Relaxed surfaces of Ni5Rh4 (I4/mmm)

Miller indices refer to the conventional cell with roughly a = 7.7 Å, c = 3.6 Å. A slab's termination, or an adsorbate's site, needn't be the most stable one. Unless it was free, the lattice is the bulk crystal's, which may come from another functional.

A (301) slab (25 Ni and 20 Rh atoms, net moment 17.7 μB), relaxed in LDA:
45
Lattice="7.5981 0 0 3.7407 6.6135 0 0 0 22.6832" pbc="T T F"
Ni 2.52 1.47 7.203
Rh 5.026 1.475 7.217
Rh 7.557 1.457 7.212
Rh 3.758 3.649 7.217
Rh 4.989 5.86 7.212
Ni 10.046 5.859 7.249
Ni 6.302 3.676 7.306
Ni 8.795 3.69 7.25
Ni 7.542 5.839 7.25
Rh 2.532 0.009 9.245
Rh 1.255 2.199 9.245
Ni 0.006 0.003 9.276
Rh 5.069 0 9.277
Ni 3.8 2.216 9.313
Ni 6.293 2.237 9.281
Rh 2.496 4.412 9.277
Ni 5.045 4.376 9.281
Ni 7.547 4.402 9.262
Rh 6.346 0.747 11.344
Ni 3.802 0.778 11.342
Ni 2.549 2.926 11.342
Ni 5.051 2.946 11.33
Rh 7.603 2.957 11.339
Rh 3.775 5.156 11.344
Rh 6.317 5.162 11.339
Ni 8.845 5.159 11.342
Ni 1.301 0.759 11.353
Ni 2.551 1.488 13.37
Rh 5.097 1.505 13.438
Ni 7.657 1.467 13.402
Rh 3.819 3.695 13.438
Ni 6.346 3.701 13.408
Rh 8.88 3.704 13.407
Ni 5.047 5.942 13.402
Rh 7.596 5.906 13.407
Ni 10.143 5.916 13.421
Ni 0.049 0.029 15.378
Ni 5.154 0.015 15.433
Ni 2.55 4.479 15.433
Ni 7.644 4.459 15.434
Rh 2.593 0.056 15.467
Rh 1.325 2.23 15.467
Ni 3.832 2.235 15.48
Rh 6.392 2.247 15.472
Rh 5.103 4.458 15.472

A (100) slab (15 Ni and 12 Rh atoms, net moment 8.8 μB), relaxed in LDA with the first 9 atoms held:
27
Lattice="3.5542 0 0 0 7.6563 0 0 0 24.5799" pbc="T T F"
Ni 1.777 1.245 10.998
Ni 1.777 3.828 10.998
Ni 1.777 6.412 10.998
Ni 0 0 12.243
Rh 0 2.558 12.269
Rh 0 5.099 12.269
Rh 1.777 1.27 13.556
Ni 1.777 3.828 13.582
Rh 1.777 6.386 13.556
Ni 0 0 7.28
Ni 0 2.605 7.321
Ni 0 5.052 7.321
Rh 1.777 1.261 8.383
Ni 1.777 3.828 8.444
Rh 1.777 6.395 8.383
Rh 0 2.543 9.739
Rh 0 5.113 9.739
Ni 0 0 9.766
Ni 0 0 14.787
Ni 0 2.58 14.812
Ni 0 5.076 14.812
Ni 1.777 3.828 16.044
Rh 1.777 1.269 16.148
Rh 1.777 6.387 16.148
Ni 0 0 17.227
Rh 0 2.597 17.296
Rh 0 5.059 17.296

A (101) slab (20 Ni and 16 Rh atoms, net moment 11.2 μB), relaxed in LDA with the first 12 atoms held:
36
Lattice="5.698 0 0 0.5542 5.671 0 0 0 26.158" pbc="T T F"
Rh 5.144 1.212 11.464
Ni 3.408 3.091 11.453
Rh 1.707 5.001 11.464
Ni 2.854 0.908 12.541
Ni 1.182 2.752 12.541
Ni 5.144 4.666 12.541
Ni 0.627 0.569 13.628
Rh 4.59 2.448 13.617
Rh 2.883 4.33 13.617
Rh 4.035 0.207 14.687
Ni 2.3 2.086 14.676
Rh 0.599 3.996 14.687
Rh 4.544 0.654 7.282
Rh 1.093 4.459 7.282
Ni 2.845 2.581 7.382
Rh 2.254 0.324 8.158
Rh 0.542 2.212 8.158
Ni 4.503 4.085 8.22
Ni 0.01 0.009 9.345
Ni 3.972 1.925 9.361
Ni 2.302 3.766 9.361
Ni 1.728 1.567 10.379
Rh 5.703 3.444 10.381
Rh 3.982 5.341 10.381
Ni 5.759 1.752 15.76
Ni 4.044 3.668 15.801
Ni 2.304 5.561 15.76
Rh 3.46 1.432 16.838
Rh 1.762 3.305 16.838
Ni 5.761 5.225 16.792
Ni 1.205 1.093 17.858
Rh 5.207 2.998 17.975
Rh 3.49 4.89 17.975
Ni 4.728 0.742 18.787
Ni 1.199 4.633 18.787
Ni 2.911 2.641 18.879

A (211) slab (25 Ni and 20 Rh atoms, net moment 16.6 μB), relaxed in LDA with the first 15 atoms held:
45
Lattice="5.698 0 0 -1.6627 7.414 0 0 0 25.8731" pbc="T T F"
Rh 1.153 1.536 11.283
Ni 0.627 4.03 11.275
Ni 0.073 6.469 11.306
Ni 4.59 2.307 12.107
Rh 4.035 4.773 12.113
Rh 3.481 7.256 12.102
Ni 2.854 0.584 12.939
Rh 2.328 3.078 12.931
Ni 1.745 5.559 12.909
Rh 0.044 3.844 13.749
Ni -0.481 6.338 13.741
Ni 0.627 1.362 13.771
Rh 4.035 2.149 14.568
Ni 3.481 4.614 14.573
Rh 2.927 7.08 14.579
Rh 0.527 0.174 7.273
Rh -0.02 2.642 7.266
Ni -0.583 5.018 7.281
Ni 3.991 0.96 8.038
Rh 2.894 5.862 8.011
Ni 3.407 3.386 8.055
Rh 0.637 6.636 8.74
Ni 1.775 1.741 8.779
Ni 1.213 4.179 8.81
Rh -1.099 4.951 9.644
Rh -0.55 2.469 9.674
Ni -1.653 7.404 9.66
Rh 3.415 0.762 10.472
Ni 2.841 3.255 10.455
Ni 2.28 5.687 10.483
Ni 2.326 0.463 15.364
Ni 1.766 2.898 15.374
Rh 1.24 5.397 15.391
Ni 0.076 1.237 16.166
Ni -0.478 3.679 16.174
Rh -1.064 6.152 16.187
Rh 3.455 1.991 17.112
Rh 2.892 4.439 17.096
Ni 2.342 6.909 17.12
Ni 1.178 2.757 17.737
Rh 1.772 0.28 17.829
Ni 0.644 5.223 17.815
Ni 4.75 3.577 18.469
Ni 4.144 6 18.53
Rh 5.236 1.068 18.574
